Relaxed structures: P21/m Bi2In4S9(100) on F-43m ZnS(110)

1 cell of Bi2In4S9(100) on 3 of ZnS(110), with [010] along [1-10]; the film is strained by −0.8% and −3.2% in the plane and +1.8% along its normal. The learned potential PET-MAD placed the film on the substrate, for up to three pairs of terminations. DFT then relaxed up to 6 Å on each side of the interface, with the rest of the substrate held and the rest of the film rigid, and the same atoms of each slab alone.

The interface (8 Bi, 16 In, 66 S and 30 Zn atoms), relaxed in r2SCAN+rVV10:
120
Lattice="3.7975 0 0 0 16.1114 0 0 0 57.6" pbc="T T F"
S 3.796 4.121 7.05
S 3.796 9.491 7.05
S 3.796 14.861 7.05
Zn 1.896 3.067 7.616
Zn 1.896 8.438 7.616
Zn 1.896 13.809 7.616
Zn 0.002 5.366 8.991
Zn 0.002 10.737 8.991
Zn 0.002 16.107 8.991
S 1.9 1.343 9.092
S 1.9 6.714 9.092
S 1.9 12.084 9.092
S 0.001 4.047 10.949
S 0.001 9.418 10.949
S 0.001 14.788 10.949
Zn 1.9 2.696 10.998
Zn 1.9 8.066 10.998
Zn 1.9 13.437 10.998
Zn 0 0 12.869
S 1.899 1.343 12.869
Zn 0 5.37 12.869
S 1.899 6.713 12.869
Zn 0 10.741 12.869
S 1.899 12.084 12.869
Zn 1.899 2.685 14.768
S 0 4.028 14.768
Zn 1.899 8.056 14.768
S 0 9.398 14.768
Zn 1.899 13.426 14.768
S 0 14.769 14.768
Zn 0 0 16.667
S 1.899 1.343 16.667
Zn 0 5.37 16.667
S 1.899 6.713 16.667
Zn 0 10.741 16.667
S 1.899 12.084 16.667
Zn 1.899 2.685 18.565
S 0 4.028 18.565
Zn 1.899 8.056 18.565
S 0 9.398 18.565
Zn 1.899 13.426 18.565
S 0 14.769 18.565
Zn 0.002 5.407 20.421
S 1.9 1.333 20.461
S 1.901 6.753 20.49
Zn 0.004 10.756 20.473
S 1.902 12.079 20.473
Zn 0.002 16.083 20.463
S 0.005 4.036 22.273
Zn 1.903 8.195 22.319
S 0.006 14.66 22.311
Zn 1.904 2.657 22.404
S 0.004 9.479 22.446
Zn 1.904 13.299 22.499
Zn 0.021 0.273 23.761
Zn 0.013 5.42 24.102
S 1.91 6.773 24.242
S 1.92 1.337 24.294
Zn 0 10.931 24.348
S 1.899 12.17 24.482
S 0.062 3.836 25.736
In 1.867 8.04 26.405
S 3.776 9.58 26.514
In 1.954 4.198 27.199
S 1.963 1.809 27.934
S 2.257 6.385 28.285
S 0.072 15.034 29.427
In 0.066 1.552 29.516
S 0.058 3.954 30.573
In 1.95 5.551 30.78
Bi 1.972 9.648 30.947
Bi 1.971 14.721 31.246
S 0.076 11.449 31.3
S 0.077 7.374 31.373
S 1.97 1.214 31.464
S 1.973 5.179 33.541
S 0.074 15.395 33.461
Bi 0.071 1.859 33.646
S 1.971 9.317 33.553
Bi 0.076 6.962 34.021
In 0.072 11.121 34.025
S 1.972 12.757 34.115
In 1.977 14.887 35.431
S 1.973 1.375 35.485
S 1.974 7.29 36.638
S 0.075 10.607 36.582
S 0.072 4.112 36.681
S 0.078 14.739 37.128
In 1.971 3.223 37.962
In 1.974 9.475 38.007
In 0.075 6.331 38.176
In 0.076 12.577 38.236
S 1.975 1.06 39.065
S 0.075 8.511 39.544
S 1.974 11.68 39.514
S 1.974 5.198 39.603
S 0.075 14.415 40.707
In 0.075 0.899 40.763
S 0.076 3.041 42.064
In 1.975 4.677 42.156
Bi 1.975 8.836 42.171
S 0.078 6.484 42.641
S 0.075 10.622 42.644
Bi 1.977 13.945 42.555
S 1.972 0.407 42.73
S 1.974 8.462 44.776
S 0.074 14.593 44.773
S 1.972 4.396 44.893
Bi 0.07 1.048 44.973
Bi 0.074 6.209 45.234
In 0.075 10.36 45.323
S 1.974 11.985 45.39
In 1.974 14.151 46.741
S 1.97 0.652 46.814
S 0.076 9.448 47.664
S 0.075 13.827 48.421
In 0.077 11.47 49.11
In 1.973 8.43 49.524
S 0.075 7.059 50.127
S 1.976 10.823 50.562

The strained slab of P21/m Bi2In4S9(100) alone (8 Bi, 16 In and 36 S atoms), relaxed in r2SCAN+rVV10:
60
Lattice="3.7975 0 0 0 16.1114 0 0 0 38.4" pbc="T T F"
S 0.068 4.977 6.722
S 1.953 8.767 7.188
In 0.055 7.381 7.748
In 1.967 4.341 8.177
S 1.974 1.984 8.874
S 1.975 6.356 9.629
In 0.077 1.647 10.548
S 0.082 15.145 10.464
S 0.084 3.818 11.9
In 1.984 5.441 11.962
Bi 1.98 9.591 12.058
Bi 1.981 14.758 12.303
S 0.082 11.412 12.403
S 1.981 1.208 12.514
S 0.083 7.348 12.517
S 1.982 5.173 14.645
S 0.083 15.389 14.564
Bi 0.08 1.853 14.749
S 1.98 9.312 14.656
Bi 0.084 6.956 15.125
In 0.081 11.116 15.128
S 1.981 12.752 15.219
In 1.986 14.882 16.534
S 1.981 1.369 16.589
S 1.982 7.284 17.742
S 0.084 10.602 17.686
S 0.081 4.107 17.784
S 0.086 14.734 18.231
In 1.98 3.218 19.066
In 1.983 9.47 19.11
In 0.084 6.325 19.28
In 0.084 12.572 19.339
S 1.984 1.054 20.169
S 0.084 8.506 20.647
S 1.983 11.675 20.617
S 1.982 5.193 20.706
S 0.084 14.409 21.81
In 0.084 0.894 21.866
S 0.085 3.036 23.167
In 1.984 4.671 23.26
Bi 1.983 8.831 23.274
S 0.086 6.479 23.744
S 0.083 10.617 23.748
Bi 1.986 13.94 23.658
S 1.98 0.402 23.834
S 1.983 8.456 25.88
S 0.082 14.587 25.877
S 1.981 4.39 25.997
Bi 0.078 1.043 26.077
Bi 0.083 6.204 26.338
In 0.084 10.354 26.427
S 1.982 11.979 26.493
In 1.983 14.145 27.845
S 1.978 0.646 27.917
S 0.085 9.443 28.768
S 0.083 13.822 29.525
In 0.086 11.465 30.214
In 1.982 8.425 30.627
S 0.084 7.054 31.23
S 1.985 10.818 31.665
